Relaxed structures: Im-3m Ta(110) on Pnma GeSe(100)

13 cells of Ta(110) on 6 of GeSe(100), with [1-15] along [021]; the film is strained by +3.4% and +0.6% in the plane and −2.3% along its normal. The learned potential PET-MAD placed the film on the substrate, for up to three pairs of terminations. DFT then relaxed up to 6 Å on each side of the interface, with the rest of the substrate held and the rest of the film rigid, and the same atoms of each slab alone.

The interface (Ge60Se60Ta65), relaxed in r2SCAN+rVV10:
185
Lattice="7.5709 4.5711 0 -7.5709 9.1422 0 0 0 50.4" pbc="T T F"
Ge -0.952 2.819 7.327
Ge 2.833 2.819 7.327
Ge -4.737 7.391 7.327
Ge -0.952 7.391 7.327
Ge 2.833 7.39 7.327
Ge -0.952 11.962 7.327
Se -2.842 4.536 7.539
Se 0.943 4.536 7.539
Se 4.729 4.536 7.539
Se -6.628 9.107 7.539
Se -2.842 9.107 7.539
Se 0.943 9.107 7.539
Se -0.948 2.262 9.8
Se 2.837 2.262 9.8
Se -4.734 6.833 9.8
Se -0.948 6.833 9.8
Se 2.837 6.833 9.8
Se -0.948 11.404 9.8
Ge -2.841 5.123 10.016
Ge 0.944 5.123 10.016
Ge 4.729 5.123 10.016
Ge -6.627 9.694 10.016
Ge -2.841 9.694 10.016
Ge 0.944 9.694 10.016
Ge -0.946 4.04 12.844
Ge 2.839 4.04 12.844
Ge 6.625 4.04 12.844
Ge -4.732 8.611 12.844
Ge -0.946 8.611 12.844
Ge 2.839 8.611 12.844
Se 0.946 2.337 13.111
Se -2.839 6.908 13.111
Se 0.946 6.908 13.111
Se 4.732 6.908 13.111
Se -2.839 11.479 13.111
Se 0.946 11.479 13.111
Se -0.946 4.623 15.34
Se 2.839 4.623 15.34
Se 6.624 4.623 15.34
Se -4.732 9.194 15.34
Se -0.946 9.194 15.34
Se 2.839 9.194 15.34
Ge 0.946 1.754 15.608
Ge -2.839 6.325 15.608
Ge 0.946 6.325 15.608
Ge 4.732 6.325 15.608
Ge -2.839 10.896 15.608
Ge 0.946 10.896 15.608
Ge -0.946 2.817 18.296
Ge 2.839 2.817 18.296
Ge -4.732 7.388 18.296
Ge -0.946 7.388 18.296
Ge 2.839 7.388 18.296
Ge -0.946 11.959 18.296
Se -2.839 4.519 18.564
Se 0.946 4.519 18.564
Se 4.732 4.519 18.564
Se -6.624 9.091 18.564
Se -2.839 9.091 18.564
Se 0.946 9.091 18.564
Se -0.946 2.234 20.792
Se 2.839 2.234 20.792
Se -4.732 6.805 20.792
Se -0.946 6.805 20.792
Se 2.839 6.805 20.792
Se -0.946 11.376 20.792
Ge -2.839 5.103 21.06
Ge 0.946 5.103 21.06
Ge 4.732 5.103 21.06
Ge -6.624 9.674 21.06
Ge -2.839 9.674 21.06
Ge 0.946 9.674 21.06
Ge -0.946 4.04 23.748
Ge 2.839 4.04 23.748
Ge 6.625 4.04 23.748
Ge -4.732 8.611 23.748
Ge -0.946 8.611 23.748
Ge 2.839 8.611 23.748
Se 0.946 2.337 24.016
Se -2.839 6.908 24.016
Se 0.946 6.908 24.016
Se 4.732 6.908 24.016
Se -2.839 11.479 24.016
Se 0.946 11.479 24.016
Se -0.946 4.623 26.244
Se 2.839 4.623 26.244
Se 6.624 4.623 26.244
Se -4.732 9.194 26.244
Se -0.946 9.194 26.244
Se 2.839 9.194 26.244
Ge 0.946 1.754 26.512
Ge -2.839 6.325 26.512
Ge 0.946 6.325 26.512
Ge 4.732 6.325 26.512
Ge -2.839 10.896 26.512
Ge 0.946 10.896 26.512
Ge -0.89 12.445 28.584
Ge 2.917 3.195 28.658
Ge -4.683 7.864 28.653
Ge 2.998 7.663 28.863
Se 4.71 4.715 29.343
Se -2.811 9.306 29.348
Se -6.587 9.394 29.272
Ge -1.024 7.578 29.36
Ge -0.962 3.002 29.517
Se 0.95 4.675 29.528
Se 1.031 9.143 29.484
Se -2.817 4.723 29.641
Se 2.985 6.783 31.849
Ge 1.683 9.215 31.941
Ge 1.339 5.053 32.014
Ge 0.083 0.134 32.136
Ge -2.196 10.887 32.097
Se 0.366 11.33 32.105
Se -0.869 7.416 32.2
Se 2.491 2.347 32.331
Se -0.947 2.858 32.266
Ge 5.221 4.262 32.301
Ge -3.474 5.236 32.269
Se -4.276 8.296 32.467
Ta 0.934 3.532 34.141
Ta -2.494 6.769 34.135
Ta -0.123 9.119 34.06
Ta 0.407 6.283 34.232
Ta -5.948 9.845 34.221
Ta 3.948 3.153 34.32
Ta -2 3.997 34.26
Ta 6.314 5.687 34.304
Ta 3.418 5.852 34.27
Ta -5.45 6.932 34.266
Ta 2.721 8.616 34.267
Ta -3.022 9.565 34.287
Ta -0.732 11.978 34.384
Ta 2.762 1.916 36.528
Ta -0.15 2.296 36.537
Ta 2.174 4.72 36.519
Ta -0.738 5.108 36.529
Ta -3.659 5.444 36.497
Ta 4.5 7.192 36.521
Ta 1.596 7.519 36.525
Ta -1.301 7.895 36.467
Ta -4.212 8.232 36.521
Ta 1.022 10.313 36.512
Ta 5.122 4.383 36.574
Ta -7.1 8.607 36.551
Ta -1.871 10.697 36.571
Ta 3.942 3.134 38.765
Ta 1.03 3.485 38.765
Ta -1.882 3.837 38.765
Ta 6.271 5.595 38.765
Ta 3.359 5.947 38.765
Ta 0.447 6.298 38.765
Ta -2.464 6.65 38.765
Ta -5.376 7.001 38.765
Ta 2.777 8.759 38.765
Ta -0.135 9.111 38.765
Ta -3.047 9.463 38.765
Ta -5.959 9.814 38.765
Ta -0.717 11.924 38.765
Ta 2.777 1.902 41.085
Ta -0.135 2.254 41.085
Ta 5.106 4.364 41.085
Ta 2.194 4.715 41.085
Ta -0.718 5.067 41.085
Ta -3.629 5.419 41.085
Ta 4.524 7.177 41.085
Ta 1.612 7.528 41.085
Ta -1.3 7.88 41.085
Ta -4.212 8.232 41.085
Ta 1.03 10.341 41.085
Ta -1.882 10.693 41.085
Ta 0.447 13.154 41.085
Ta 3.94 3.131 43.23
Ta 1.028 3.483 43.23
Ta -1.883 3.834 43.23
Ta 6.27 5.593 43.23
Ta 3.358 5.944 43.23
Ta 0.446 6.296 43.23
Ta -2.466 6.647 43.23
Ta -5.378 6.999 43.23
Ta 2.776 8.757 43.23
Ta -0.136 9.109 43.23
Ta -3.048 9.46 43.23
Ta -5.96 9.812 43.23
Ta -0.719 11.922 43.23

The strained slab of Im-3m Ta(110) alone (Ta65), relaxed in r2SCAN+rVV10:
65
Lattice="7.5709 4.5711 0 -7.5709 9.1422 0 0 0 22.4" pbc="T T F"
Ta 3.909 3.18 6.772
Ta 0.997 3.532 6.772
Ta -1.915 3.884 6.772
Ta 6.239 5.642 6.772
Ta 3.327 5.994 6.772
Ta 0.415 6.345 6.772
Ta -2.497 6.697 6.772
Ta -5.409 7.048 6.772
Ta 2.744 8.806 6.772
Ta -0.168 9.158 6.772
Ta -3.079 9.51 6.772
Ta -5.991 9.862 6.772
Ta -0.75 11.971 6.772
Ta 2.744 1.95 8.926
Ta -0.168 2.301 8.926
Ta 5.074 4.411 8.926
Ta 2.162 4.763 8.926
Ta -0.75 5.114 8.926
Ta -3.662 5.466 8.926
Ta 4.491 7.224 8.926
Ta 1.579 7.576 8.926
Ta -1.332 7.927 8.926
Ta -4.244 8.279 8.926
Ta 0.997 10.389 8.926
Ta -1.915 10.74 8.926
Ta 0.415 13.202 8.926
Ta 3.909 3.18 11.2
Ta 0.997 3.532 11.2
Ta -1.915 3.884 11.2
Ta 6.239 5.642 11.2
Ta 3.327 5.993 11.2
Ta 0.415 6.345 11.2
Ta -2.497 6.697 11.2
Ta -5.409 7.048 11.2
Ta 2.744 8.806 11.2
Ta -0.168 9.158 11.2
Ta -3.079 9.51 11.2
Ta -5.991 9.861 11.2
Ta -0.75 11.971 11.2
Ta 2.744 1.949 13.52
Ta -0.168 2.301 13.52
Ta 5.074 4.411 13.52
Ta 2.162 4.762 13.52
Ta -0.75 5.114 13.52
Ta -3.662 5.465 13.52
Ta 4.491 7.224 13.52
Ta 1.579 7.575 13.52
Ta -1.332 7.927 13.52
Ta -4.244 8.278 13.52
Ta 0.997 10.388 13.52
Ta -1.915 10.74 13.52
Ta 0.415 13.201 13.52
Ta 3.908 3.178 15.665
Ta 0.996 3.53 15.665
Ta -1.916 3.881 15.665
Ta 6.237 5.639 15.665
Ta 3.325 5.991 15.665
Ta 0.413 6.343 15.665
Ta -2.498 6.694 15.665
Ta -5.41 7.046 15.665
Ta 2.743 8.804 15.665
Ta -0.169 9.156 15.665
Ta -3.081 9.507 15.665
Ta -5.993 9.859 15.665
Ta -0.751 11.969 15.665
